Relaxed surfaces of CoS2 (P42/nmc)

Miller indices refer to the conventional cell with roughly a = 3.5 Å, c = 10.3 Å. A slab's termination, or an adsorbate's site, needn't be the most stable one. Unless it was free, the lattice is the bulk crystal's, which may come from another functional.

A (001) slab (8 Co and 16 S atoms), relaxed in r2SCAN+rVV10 with the first 12 atoms held:
24
Lattice="4.9098 0 0 0 5.0049 0 0 0 30.3683" pbc="T T F"
S 1.227 1.251 11.699
S 3.682 3.754 11.699
Co 0 0 12.84
Co 2.455 2.502 12.84
S 3.682 1.251 13.981
S 1.227 3.754 13.981
S 1.227 1.251 16.387
S 3.682 3.754 16.387
Co 2.455 0 17.529
Co 0 2.502 17.529
S 3.682 1.251 18.67
S 1.227 3.754 18.67
S 1.227 1.251 6.988
S 3.682 3.754 6.988
Co 2.455 0 8.111
Co 0 2.502 8.111
S 3.682 1.251 9.26
S 1.227 3.754 9.26
S 1.227 1.251 21.108
S 3.682 3.754 21.108
Co 0 0 22.257
Co 2.455 2.502 22.257
S 3.682 1.251 23.38
S 1.227 3.754 23.38
